Relaxed structures from a DFT study of a regular Si-O bond near the interface of nitrided SiO2 on 4H-SiC(11-20)

They can include metastable forms and reference structures, such as a clean host or a free molecule. Learned potentials proposed many of the starting structures, and made any amorphous part.

A reaction's end (C68H6N12O61Si107), relaxed in r2SCAN:
254
Lattice="10.6618 0 0 0 10.0772 0 0.2082 1.0451 27.3764" pbc="T T T"
Si 2.632 0.17 0.588
C 2.717 2.137 0.556
Si 0.942 2.892 0.63
Si 8.003 0.413 0.718
Si 9.942 5.392 0.669
Si 6.188 7.827 0.704
C 6.29 9.701 0.691
Si 6.259 2.868 0.779
Si 4.576 5.299 0.777
Si 0.931 7.846 0.765
N 0.999 9.611 0.837
N 7.845 2.164 0.9
N 6.202 4.621 0.894
N 0.869 4.654 0.85
N 4.612 7.052 0.902
N 10.001 7.144 0.885
C 0.031 2.142 2.125
C 8.923 4.684 2.116
C 7.193 7.189 2.149
C 3.607 9.674 2.125
C 8.951 9.716 2.147
Si 0.066 0.252 2.159
Si 5.364 0.279 2.192
C 5.337 2.163 2.24
Si 3.571 2.759 2.198
Si 8.901 2.793 2.168
C 3.571 4.657 2.218
Si 1.807 5.288 2.203
Si 7.153 5.302 2.194
C 1.862 7.169 2.222
Si 3.634 7.769 2.207
Si 8.969 7.814 2.17
Si 2.705 0.24 3.706
Si 8.056 0.269 3.725
C 2.68 2.139 3.723
C 8.051 2.173 3.743
Si 0.904 2.772 3.718
C 0.92 4.665 3.747
Si 9.807 5.304 3.722
C 9.815 7.205 3.743
Si 6.284 7.821 3.729
C 0.924 9.708 3.733
C 6.272 9.713 3.722
Si 6.257 2.789 3.759
C 6.271 4.683 3.757
Si 4.48 5.295 3.762
C 4.503 7.196 3.765
Si 0.942 7.815 3.752
Si 0.043 0.266 5.276
Si 5.377 0.266 5.266
C 5.364 2.162 5.284
C 10.695 2.16 5.271
Si 3.582 2.778 5.273
Si 8.922 2.789 5.283
C 3.587 4.668 5.292
C 8.922 4.679 5.272
Si 1.808 5.3 5.287
Si 7.147 5.31 5.29
C 1.824 7.197 5.289
C 7.158 7.205 5.275
Si 3.603 7.823 5.289
Si 8.932 7.827 5.278
C 3.597 9.712 5.261
C 8.928 9.716 5.269
Si 2.703 0.271 6.81
Si 8.035 0.276 6.808
C 2.697 2.166 6.818
C 8.028 2.171 6.821
Si 0.92 2.789 6.815
Si 6.25 2.794 6.82
C 0.922 4.678 6.828
C 6.254 4.683 6.828
Si 4.476 5.309 6.83
Si 9.81 5.313 6.819
C 4.483 7.206 6.831
C 9.816 7.207 6.815
Si 0.931 7.829 6.821
Si 6.26 7.832 6.812
C 0.927 9.718 6.822
C 6.257 9.72 6.807
C 7.148 7.214 8.348
Si 8.925 7.835 8.346
C 8.922 9.725 8.346
Si 5.364 10.358 8.342
C 5.357 2.176 8.352
C 10.692 2.172 8.356
Si 3.581 2.796 8.364
Si 8.914 2.797 8.362
C 3.584 4.686 8.369
C 8.917 4.686 8.364
Si 1.807 5.315 8.368
Si 7.141 5.32 8.364
C 1.817 7.21 8.358
Si 3.592 7.836 8.367
C 3.587 9.726 8.356
Si 10.698 10.355 8.365
C 2.686 2.178 9.911
C 8.018 2.182 9.9
Si 0.907 2.797 9.903
Si 6.24 2.808 9.888
C 0.914 4.687 9.911
C 6.248 4.696 9.903
Si 4.471 5.323 9.909
Si 9.799 5.32 9.912
C 4.485 7.22 9.909
C 9.818 7.213 9.876
Si 0.934 7.837 9.895
Si 6.261 7.844 9.884
C 0.923 9.727 9.919
C 6.252 9.733 9.872
Si 2.698 10.358 9.905
Si 8.031 10.364 9.88
C 5.35 2.198 11.419
C 10.676 2.18 11.438
Si 8.892 2.805 11.449
Si 7.121 5.334 11.446
C 1.827 7.223 11.425
C 7.151 7.231 11.416
Si 8.938 7.845 11.4
C 8.912 9.741 11.415
Si 5.366 10.371 11.403
Si 3.562 2.812 11.457
C 3.588 4.704 11.453
C 8.898 4.695 11.468
Si 1.802 5.317 11.453
Si 3.608 7.844 11.457
C 3.582 9.741 11.453
Si 10.69 10.357 11.469
C 9.86 7.221 12.922
C 6.261 9.746 12.936
C 2.634 2.193 13.037
C 7.978 2.194 13.005
Si 0.859 2.781 13.01
Si 6.214 2.833 12.975
C 0.894 4.682 13.011
C 6.237 4.722 13.028
Si 4.441 5.339 13.026
Si 9.809 5.335 13.008
C 4.532 7.222 13.032
Si 0.971 7.834 12.985
Si 6.301 7.848 12.981
Si 2.675 10.384 13.003
Si 8.025 10.385 12.957
C 0.92 9.726 13.078
N 10.539 2.074 14.313
N 5.197 2.189 14.259
N 3.439 4.673 14.345
N 1.99 7.148 14.256
N 7.333 7.203 14.289
Si 8.926 7.963 14.336
N 8.959 9.713 14.282
Si 5.316 10.5 14.36
Si 8.938 2.793 14.514
Si 3.607 2.919 14.471
Si 1.806 5.425 14.477
Si 7.22 5.437 14.493
Si 3.563 7.867 14.495
C 3.618 9.733 14.479
Si 10.566 10.406 14.55
C 8.961 4.693 14.607
H 3.113 10.098 15.384
O 9.976 7.603 15.535
O 6.304 10.1 15.565
H 8.35 2.259 15.759
O 6.353 4.954 15.775
O 0.822 5.228 15.799
O 4.17 7.38 15.929
O 3.108 2.525 15.99
O 0.42 10.046 16.086
Si 9.864 5.193 16.208
H 9.664 7.82 16.426
O 8.821 6.277 16.985
Si 6.441 9.991 17.136
O 4.108 4.654 17.19
Si 5.685 5.036 17.223
Si 3.355 3.245 17.435
Si 4.656 7.617 17.449
O 9.898 4.192 17.541
O 7.803 9.242 17.515
O 6.581 1.392 17.726
H 8.341 5.905 17.733
O 5.187 9.129 17.682
Si 0.537 9.955 17.711
O 5.827 6.545 17.773
O 1.962 3.42 18.199
O 6.425 3.988 18.209
O 1.973 9.4 18.212
O 0.357 1.352 18.316
O 4.327 2.389 18.42
O 3.467 7.342 18.503
O 10.098 9.002 18.457
Si 5.925 2.515 18.656
Si 8.548 9.123 18.942
Si 10.047 4.673 19.09
Si 1.086 2.482 19.186
O 0.494 5.858 19.282
Si 2.733 8.508 19.34
O 7.93 7.808 19.654
O 8.692 5.272 19.805
O 10.584 3.366 19.88
O 8.297 10.4 19.921
O 3.868 9.358 20.113
O 6.4 2.244 20.163
O 2.092 1.887 20.293
O 1.739 7.858 20.44
Si 0.687 6.668 20.682
Si 8.456 6.661 20.662
Si 7.263 1.094 20.918
O 9.897 7.23 21.15
O 6.181 10.057 21.414
Si 4.598 9.691 21.514
Si 2.467 1.707 21.837
O 1.089 5.649 21.882
O 7.459 6.457 21.913
O 3.847 0.919 22.082
O 8.12 1.875 22.062
O 1.212 0.914 22.502
O 4.365 8.425 22.492
O 2.696 3.098 22.637
O 9.672 4.11 22.613
O 7.005 4.102 22.912
Si 8.357 3.198 22.988
Si 0.201 5.114 23.135
Si 6.872 5.689 23.238
O 5.352 6.213 23.562
Si 4.977 7.788 23.841
O 10.245 6.348 23.954
O 6.422 8.461 24.043
Si 1.056 10.784 24.098
Si 2.333 3.341 24.198
O 1.192 4.463 24.221
O 8.636 2.721 24.515
O 1.954 9.53 24.529
O 10.173 10.647 24.474
O 7.761 5.908 24.584
O 1.686 2.004 24.841
O 8.896 8.21 25.036
O 7.582 10.477 24.986
O 3.603 3.745 25.089
Si 9.136 6.616 25.079
O 4.044 8.174 25.127
Si 8.917 1.283 25.182
Si 7.446 8.89 25.188
Si 2.892 9.13 25.78
Si 4.04 4.001 26.619
O 9.547 6.102 26.562
O 6.909 8.392 26.621
O 3.412 10.465 26.619
O 9.157 1.314 26.772
O 5.593 3.487 26.825
H 0.409 3.626 26.77
O 4.104 5.63 26.843
O 1.909 8.349 26.807
H 5.96 11.092 27.176

A reaction's end (C68H6N12O61Si107), relaxed in HSE06:
254
Lattice="10.6618 0 0 0 10.0772 0 0.2082 1.0451 27.3764" pbc="T T T"
Si 2.634 0.168 0.616
C 2.724 2.126 0.579
Si 8.015 0.396 0.745
Si 0.951 2.876 0.653
Si 9.956 5.383 0.695
Si 6.2 7.809 0.726
C 6.305 9.682 0.719
Si 6.263 2.844 0.798
Si 4.593 5.275 0.794
Si 0.941 7.839 0.786
N 7.848 2.143 0.928
N 0.877 4.637 0.866
N 6.213 4.594 0.913
N 4.632 7.026 0.924
N 10.02 7.13 0.917
N 1.009 9.599 0.87
C 0.042 2.119 2.143
C 8.938 4.659 2.131
C 3.622 9.649 2.137
Si 0.078 0.231 2.184
Si 5.378 0.254 2.213
Si 3.583 2.735 2.212
Si 8.912 2.768 2.187
C 3.585 4.632 2.23
Si 1.822 5.264 2.212
Si 7.168 5.274 2.208
C 1.882 7.144 2.227
C 7.212 7.161 2.16
Si 3.652 7.742 2.218
Si 8.986 7.79 2.192
C 8.966 9.691 2.168
C 5.346 2.136 2.257
Si 2.724 0.207 3.716
Si 8.073 0.238 3.74
C 2.695 2.106 3.733
Si 0.921 2.741 3.728
Si 9.827 5.272 3.729
Si 6.305 7.787 3.736
C 0.944 9.676 3.747
C 6.292 9.68 3.735
C 8.066 2.14 3.757
Si 6.275 2.756 3.769
C 0.939 4.634 3.753
C 6.29 4.65 3.765
Si 4.5 5.264 3.766
C 4.526 7.164 3.772
C 9.838 7.173 3.754
Si 0.964 7.783 3.758
Si 0.066 0.228 5.286
Si 5.4 0.227 5.275
C 0.054 2.121 5.277
C 5.385 2.122 5.291
Si 3.605 2.738 5.276
Si 8.944 2.749 5.291
C 3.61 4.628 5.291
C 8.945 4.639 5.273
Si 1.834 5.261 5.284
Si 7.172 5.271 5.292
C 1.851 7.158 5.286
C 7.185 7.165 5.275
Si 3.628 7.785 5.291
Si 8.958 7.788 5.285
C 3.621 9.674 5.266
C 8.952 9.677 5.279
C 2.722 2.119 6.818
C 8.053 2.123 6.826
Si 0.947 2.743 6.814
Si 6.277 2.747 6.822
C 0.95 4.631 6.818
C 6.282 4.636 6.824
Si 4.506 5.263 6.821
Si 9.839 5.267 6.812
C 4.515 7.159 6.824
C 9.848 7.16 6.813
Si 0.961 7.783 6.815
Si 6.29 7.785 6.809
C 0.956 9.672 6.824
C 6.286 9.674 6.811
Si 2.73 10.303 6.812
Si 8.062 10.307 6.816
C 8.949 4.631 8.349
Si 1.841 5.262 8.348
C 1.854 7.157 8.34
C 7.184 7.159 8.338
Si 8.959 7.782 8.342
Si 5.397 10.305 8.345
C 5.388 2.122 8.351
C 10.721 2.117 8.351
Si 3.613 2.743 8.358
Si 8.945 2.742 8.361
C 3.617 4.632 8.353
Si 7.176 5.266 8.353
Si 3.627 7.783 8.355
C 3.621 9.673 8.351
C 8.955 9.671 8.351
Si 0.068 10.302 8.365
C 2.722 2.118 9.902
C 8.052 2.118 9.899
Si 0.943 2.736 9.89
Si 6.277 2.746 9.881
C 0.95 4.625 9.879
C 6.286 4.635 9.888
Si 4.513 5.264 9.882
Si 9.837 5.257 9.885
C 4.527 7.161 9.888
C 9.856 7.152 9.864
Si 0.971 7.778 9.872
Si 6.301 7.784 9.871
C 0.96 9.667 9.913
C 6.291 9.672 9.872
Si 2.736 10.299 9.897
Si 8.068 10.302 9.888
C 5.394 2.13 11.411
C 10.714 2.108 11.422
Si 3.605 2.747 11.442
Si 8.93 2.725 11.447
C 3.634 4.639 11.415
C 8.936 4.618 11.428
Si 1.847 5.249 11.404
Si 7.167 5.266 11.426
C 1.873 7.157 11.385
C 7.196 7.163 11.396
Si 3.653 7.78 11.429
Si 8.981 7.78 11.391
C 3.628 9.677 11.44
C 8.955 9.672 11.425
Si 5.414 10.306 11.404
Si 10.731 10.29 11.465
C 0.942 4.602 12.941
Si 9.855 5.26 12.935
C 9.917 7.144 12.894
Si 1.016 7.768 12.933
C 6.314 9.674 12.944
C 2.676 2.124 13.018
C 8.032 2.104 13.024
Si 0.901 2.7 12.985
Si 6.263 2.752 12.965
C 6.288 4.643 13.006
Si 4.503 5.266 12.972
C 4.582 7.151 12.995
Si 6.35 7.779 12.958
Si 2.719 10.319 12.981
Si 8.092 10.276 12.995
C 0.966 9.658 13.068
N 5.232 2.12 14.238
N 2.034 7.079 14.185
N 7.373 7.124 14.247
N 10.584 1.988 14.295
N 3.511 4.598 14.273
N 9.038 9.546 14.325
Si 3.65 2.85 14.45
Si 1.91 5.346 14.357
Si 3.595 7.805 14.435
Si 8.998 7.779 14.37
Si 5.36 10.438 14.354
Si 9.005 2.749 14.515
C 9.008 4.651 14.539
Si 7.251 5.375 14.467
C 3.662 9.668 14.453
Si 10.611 10.32 14.559
H 3.149 10.02 15.356
O 9.797 7.079 15.632
O 6.332 10.101 15.595
O 0.976 5.105 15.671
H 8.429 2.244 15.78
O 6.383 5.006 15.786
Si 10.045 5.456 15.894
O 4.143 7.31 15.881
O 3.136 2.491 15.974
O 0.414 9.946 16.11
O 4.061 4.665 17.063
H 8.304 7.651 17.058
Si 5.626 5.059 17.191
Si 6.3 10.053 17.179
Si 3.26 3.307 17.39
O 9.747 4.891 17.377
Si 4.486 7.62 17.418
O 8.149 6.828 17.515
O 5.058 9.118 17.602
O 7.679 9.435 17.688
Si 0.454 10.052 17.745
O 6.275 1.452 17.76
O 5.607 6.538 17.852
H 7.31 6.953 17.963
O 1.828 3.556 18.051
O 0.247 1.512 18.16
O 6.324 4.029 18.211
O 3.23 7.42 18.397
O 1.874 9.578 18.357
O 4.139 2.554 18.534
O 10.002 9.201 18.577
Si 5.746 2.613 18.718
Si 0.872 2.704 19.039
Si 9.875 5.077 18.974
Si 8.476 9.366 19.089
O 0.413 6.12 19.319
Si 2.66 8.581 19.363
O 10.316 3.623 19.546
O 8.605 5.561 19.882
O 7.839 8.138 19.926
O 8.243 10.694 19.981
O 3.931 9.292 20.06
O 6.259 2.395 20.216
O 1.762 2.176 20.278
O 1.74 7.968 20.543
Si 0.63 6.825 20.76
Si 8.414 6.904 20.79
Si 7.155 1.285 20.982
O 9.875 7.433 21.263
O 6.102 10.212 21.445
Si 4.532 9.799 21.468
Si 2.309 1.853 21.746
O 3.692 1.043 21.811
O 1.006 5.735 21.902
O 7.449 6.621 22.043
O 7.996 2.021 22.149
O 1.145 0.993 22.481
O 4.305 8.615 22.54
O 2.639 3.172 22.629
O 9.653 4.15 22.691
O 6.971 4.246 22.996
Si 8.298 3.314 23.081
Si 10.831 5.182 23.178
Si 6.826 5.827 23.318
O 5.292 6.341 23.572
Si 4.933 7.917 23.847
O 10.186 6.393 24.001
O 6.388 8.557 24.067
Si 1.002 10.866 24.076
Si 2.311 3.407 24.195
O 1.209 4.567 24.239
O 10.116 10.744 24.446
O 1.886 9.613 24.538
O 8.564 2.801 24.598
O 7.689 6.023 24.682
O 1.63 2.082 24.818
O 7.547 10.538 25.041
O 3.592 3.747 25.103
Si 9.098 6.686 25.134
O 3.993 8.256 25.13
O 8.883 8.284 25.071
Si 8.88 1.347 25.213
Si 7.424 8.949 25.213
Si 2.834 9.193 25.774
Si 4.043 3.989 26.633
O 9.537 6.139 26.593
O 6.897 8.404 26.632
O 3.383 10.502 26.624
O 9.165 1.322 26.796
O 5.592 3.468 26.846
H 0.42 3.614 26.793
O 1.886 8.379 26.801
O 4.117 5.613 26.862
H 5.975 11.074 27.205

A reaction's end (C68H6N12O61Si107), relaxed in HSE06:
254
Lattice="10.6618 0 0 0 10.0772 0 0.2082 1.0451 27.3764" pbc="T T T"
Si 2.632 0.165 0.607
C 2.718 2.132 0.577
Si 8.002 0.412 0.734
Si 0.945 2.889 0.651
Si 9.946 5.39 0.684
Si 6.192 7.822 0.723
C 6.292 9.697 0.709
Si 6.256 2.863 0.8
Si 4.581 5.292 0.799
Si 0.937 7.842 0.782
N 7.84 2.159 0.922
N 0.869 4.649 0.868
N 6.202 4.613 0.915
N 4.621 7.043 0.923
N 10.009 7.139 0.904
N 1.002 9.606 0.857
C 0.031 2.137 2.139
C 8.925 4.679 2.128
C 3.61 9.668 2.138
Si 0.069 0.247 2.174
Si 5.366 0.274 2.207
Si 3.571 2.753 2.213
Si 8.901 2.788 2.183
C 3.571 4.651 2.234
Si 1.808 5.283 2.217
Si 7.155 5.296 2.21
C 1.869 7.163 2.234
C 7.199 7.183 2.162
Si 3.64 7.762 2.221
Si 8.975 7.808 2.183
C 8.954 9.711 2.158
C 5.335 2.156 2.257
Si 2.707 0.234 3.715
Si 8.058 0.265 3.733
C 2.679 2.133 3.734
Si 0.904 2.767 3.727
Si 9.81 5.3 3.729
Si 6.289 7.815 3.737
C 0.926 9.703 3.743
C 6.276 9.707 3.732
C 8.051 2.168 3.754
Si 6.259 2.783 3.769
C 0.921 4.66 3.758
C 6.273 4.677 3.768
Si 4.483 5.29 3.772
C 4.509 7.191 3.776
C 9.821 7.2 3.752
Si 0.947 7.81 3.76
Si 0.045 0.262 5.282
Si 5.379 0.261 5.271
C 5.364 2.156 5.29
C 10.695 2.155 5.277
Si 3.583 2.772 5.278
Si 8.923 2.784 5.289
C 3.589 4.663 5.298
C 8.924 4.674 5.277
Si 1.812 5.295 5.292
Si 7.15 5.306 5.296
C 1.829 7.192 5.293
C 7.163 7.2 5.28
Si 3.607 7.818 5.295
Si 8.936 7.822 5.283
C 3.6 9.707 5.266
C 8.931 9.711 5.274
Si 2.704 0.267 6.811
Si 8.037 0.272 6.808
C 2.697 2.16 6.82
C 8.028 2.166 6.823
Si 0.922 2.784 6.816
Si 6.251 2.789 6.822
C 0.924 4.673 6.829
C 6.256 4.678 6.83
Si 4.479 5.304 6.832
Si 9.813 5.309 6.819
C 4.488 7.201 6.832
C 9.821 7.202 6.815
Si 0.935 7.824 6.822
Si 6.264 7.827 6.812
C 0.93 9.713 6.824
C 6.26 9.715 6.808
C 5.357 2.171 8.349
C 7.153 7.209 8.344
Si 8.929 7.831 8.341
C 8.925 9.72 8.342
Si 5.365 10.354 8.339
C 10.692 2.167 8.353
Si 3.582 2.792 8.362
Si 8.916 2.793 8.359
C 3.586 4.681 8.367
C 8.919 4.681 8.361
Si 1.81 5.311 8.366
Si 7.144 5.316 8.361
C 1.823 7.205 8.354
Si 3.596 7.831 8.364
C 3.59 9.721 8.354
Si 10.7 10.35 8.363
C 2.687 2.173 9.905
C 8.018 2.178 9.893
Si 0.909 2.793 9.895
Si 6.241 2.803 9.881
C 0.916 4.683 9.904
C 6.25 4.691 9.896
Si 4.475 5.319 9.902
Si 9.802 5.315 9.904
C 4.49 7.216 9.903
C 9.823 7.209 9.866
Si 0.938 7.832 9.886
Si 6.264 7.84 9.876
C 0.925 9.722 9.913
C 6.255 9.729 9.866
Si 2.7 10.354 9.898
Si 8.032 10.36 9.872
C 5.35 2.193 11.408
C 10.676 2.175 11.426
Si 3.563 2.808 11.448
Si 8.893 2.801 11.438
C 3.591 4.7 11.441
Si 1.806 5.313 11.442
Si 7.124 5.33 11.436
C 1.833 7.218 11.411
C 7.156 7.226 11.403
Si 3.613 7.84 11.447
Si 8.942 7.841 11.385
C 3.586 9.737 11.442
C 8.914 9.736 11.403
Si 5.368 10.368 11.393
C 8.899 4.691 11.457
Si 10.692 10.353 11.46
C 9.868 7.217 12.899
C 6.266 9.742 12.923
Si 8.029 10.382 12.941
C 2.634 2.189 13.024
C 7.978 2.191 12.991
Si 0.859 2.775 12.993
Si 6.214 2.828 12.959
C 0.894 4.676 12.993
C 6.238 4.719 13.015
Si 4.442 5.334 13.01
Si 9.812 5.332 12.991
C 4.538 7.217 13.018
Si 0.976 7.831 12.965
Si 6.307 7.843 12.964
Si 2.677 10.381 12.986
C 0.922 9.723 13.065
N 5.194 2.184 14.237
N 1.996 7.142 14.23
N 10.538 2.068 14.292
N 3.437 4.669 14.323
N 7.344 7.198 14.262
Si 8.933 7.959 14.308
N 8.963 9.708 14.263
Si 5.316 10.498 14.342
Si 8.943 2.791 14.493
Si 3.608 2.917 14.454
Si 1.809 5.422 14.452
Si 7.226 5.436 14.474
Si 3.563 7.865 14.474
C 3.62 9.731 14.46
Si 10.566 10.403 14.537
C 8.966 4.692 14.588
H 3.116 10.096 15.363
O 9.98 7.6 15.505
O 6.297 10.108 15.555
H 8.359 2.262 15.741
O 6.361 4.969 15.76
O 0.826 5.233 15.772
O 4.155 7.383 15.914
O 3.118 2.531 15.977
O 0.415 10.053 16.078
Si 9.873 5.201 16.184
H 9.656 7.788 16.396
O 8.837 6.286 16.958
Si 6.419 9.999 17.127
O 4.111 4.659 17.165
Si 5.683 5.046 17.202
Si 3.356 3.255 17.42
Si 4.639 7.621 17.432
O 9.908 4.216 17.524
O 7.771 9.252 17.53
O 6.556 1.4 17.713
H 8.366 5.926 17.713
O 5.162 9.135 17.657
Si 0.53 9.964 17.702
O 5.811 6.553 17.754
O 1.966 3.427 18.189
O 6.421 3.998 18.187
O 1.952 9.389 18.218
O 0.377 1.362 18.303
O 4.322 2.41 18.415
O 10.075 9.034 18.446
O 3.456 7.345 18.488
Si 5.918 2.53 18.642
Si 8.533 9.147 18.945
Si 10.049 4.688 19.074
Si 1.088 2.497 19.178
O 0.501 5.86 19.29
Si 2.724 8.5 19.337
O 7.936 7.83 19.667
O 8.696 5.296 19.781
O 10.572 3.374 19.855
O 8.284 10.421 19.923
O 6.398 2.266 20.146
O 3.862 9.345 20.11
O 2.075 1.919 20.307
O 1.743 7.847 20.444
Si 0.688 6.663 20.69
Si 8.46 6.671 20.657
Si 7.25 1.118 20.913
O 9.9 7.227 21.152
O 6.165 10.083 21.402
Si 4.59 9.698 21.506
Si 2.459 1.722 21.844
O 1.08 5.648 21.893
O 7.465 6.456 21.907
O 3.831 0.921 22.067
O 8.101 1.895 22.059
O 1.21 0.93 22.515
O 4.373 8.442 22.495
O 9.668 4.111 22.635
O 2.712 3.1 22.655
O 7.002 4.118 22.922
Si 8.346 3.207 22.997
Si 0.199 5.115 23.149
Si 6.875 5.705 23.237
O 5.357 6.232 23.558
Si 4.975 7.803 23.845
O 10.25 6.346 23.975
O 6.417 8.47 24.064
Si 1.051 10.799 24.11
Si 2.339 3.346 24.21
O 1.198 4.465 24.224
O 8.612 2.717 24.519
O 1.938 9.542 24.547
O 10.169 10.667 24.486
O 7.764 5.923 24.582
O 1.687 2.014 24.849
O 7.582 10.474 25.006
O 3.6 3.749 25.113
Si 9.137 6.62 25.093
O 4.031 8.187 25.123
O 8.894 8.211 25.052
Si 8.908 1.289 25.194
Si 7.445 8.89 25.206
Si 2.883 9.137 25.79
Si 4.04 3.999 26.642
O 9.548 6.109 26.575
O 6.911 8.395 26.639
O 3.405 10.465 26.634
O 9.146 1.328 26.782
O 5.591 3.483 26.848
H 0.418 3.626 26.789
O 1.909 8.354 26.82
O 4.108 5.625 26.867
H 5.962 11.087 27.195
